Relaxed surfaces of AgIn3As2S2 (P-4m2)

Miller indices refer to the conventional cell with roughly a = 4.3 Å, c = 11.9 Å. A slab's termination, or an adsorbate's site, needn't be the most stable one. Unless it was free, the lattice is the bulk crystal's, which may come from another functional.

A (114) slab (4 Ag, 8 As, 12 In and 8 S atoms), relaxed in r2SCAN+rVV10 with the first 16 atoms held:
32
Lattice="5.9467 0 0 0 16.7754 0 0 0 20.8818" pbc="T T F"
In 2.973 14.55 9.297
As 4.46 16.691 9.341
In 2.973 2.064 9.392
As 4.46 4.212 9.444
S 4.46 8.386 9.424
Ag 2.973 10.451 9.392
S 4.46 12.517 9.361
In 2.973 6.352 9.488
In 0 12.442 11.394
As 1.487 14.583 11.438
As 1.487 2.104 11.541
S 1.487 6.278 11.521
Ag 0 8.343 11.489
S 1.487 10.409 11.458
In 0 16.731 11.489
In 0 4.244 11.585
As 1.814 2.13 6.975
As 1.793 6.354 7.104
S 1.553 10.399 7.241
S 1.614 14.667 7.228
In 0.515 0.044 7.697
In 0.479 4.236 7.742
In 0.438 8.406 7.896
Ag 0.529 12.491 7.878
Ag 3.503 6.303 13.004
In 3.412 10.389 12.986
In 3.453 14.558 13.139
In 3.489 1.976 13.185
S 4.527 8.396 13.641
S 4.587 4.127 13.654
As 4.766 12.44 13.778
As 4.787 16.665 13.907

A (114) slab (4 Ag, 8 As, 12 In and 8 S atoms), relaxed in r2SCAN+rVV10 with the first 16 atoms held:
32
Lattice="5.9467 0 0 0 16.7754 0 0 0 20.8818" pbc="T T F"
As 1.814 2.13 5.725
As 1.793 6.354 5.854
S 1.553 10.399 5.991
S 1.614 14.667 5.978
In 0.515 0.044 6.447
In 0.479 4.236 6.492
In 0.438 8.406 6.646
Ag 0.529 12.491 6.628
In 2.973 14.55 8.047
In 2.973 2.064 8.142
Ag 2.973 10.451 8.142
S 4.46 12.517 8.111
As 4.46 16.691 8.091
As 4.46 4.212 8.194
In 2.973 6.352 8.238
S 4.46 8.386 8.174
S 1.271 10.345 10.118
As 1.46 14.571 10.192
As 1.49 2.106 10.31
In 0.07 4.335 10.319
S 1.468 6.383 10.271
In 5.829 12.436 10.252
In 5.908 16.712 10.355
Ag 5.567 8.272 10.538
In 3.159 10.404 11.686
Ag 3.485 6.295 11.783
In 3.502 2.028 11.934
In 3.381 14.594 11.933
S 4.643 4.16 12.385
S 4.219 8.47 12.612
As 4.577 12.401 12.571
As 4.725 16.689 12.742

A (114) slab with CO added as an adsorbate (4 Ag, 8 As, 1 C, 12 In, 1 O and 8 S atoms), relaxed in r2SCAN+rVV10 with the first 16 atoms held:
34
Lattice="5.9467 0 0 0 16.7754 0 0 0 20.8818" pbc="T T F"
As 1.814 2.13 5.725
As 1.793 6.354 5.854
S 1.553 10.399 5.991
S 1.614 14.667 5.978
In 0.515 0.044 6.447
In 0.479 4.236 6.492
In 0.438 8.406 6.646
Ag 0.529 12.491 6.628
In 2.973 14.55 8.047
In 2.973 2.064 8.142
Ag 2.973 10.451 8.142
S 4.46 12.517 8.111
As 4.46 16.691 8.091
As 4.46 4.212 8.194
In 2.973 6.352 8.238
S 4.46 8.386 8.174
S 1.273 10.347 10.121
In 5.839 12.445 10.247
As 1.461 14.584 10.193
As 1.49 2.101 10.292
In 0.068 4.321 10.316
S 1.469 6.373 10.275
In 5.893 16.72 10.362
Ag 5.573 8.269 10.536
In 3.166 10.412 11.682
Ag 3.492 6.3 11.78
In 3.383 14.6 11.933
In 3.422 2.054 12.02
S 4.66 4.167 12.4
S 4.222 8.476 12.612
As 4.586 12.408 12.568
As 4.713 16.704 12.741
C 1.912 2.58 14.057
O 1.296 2.783 14.972
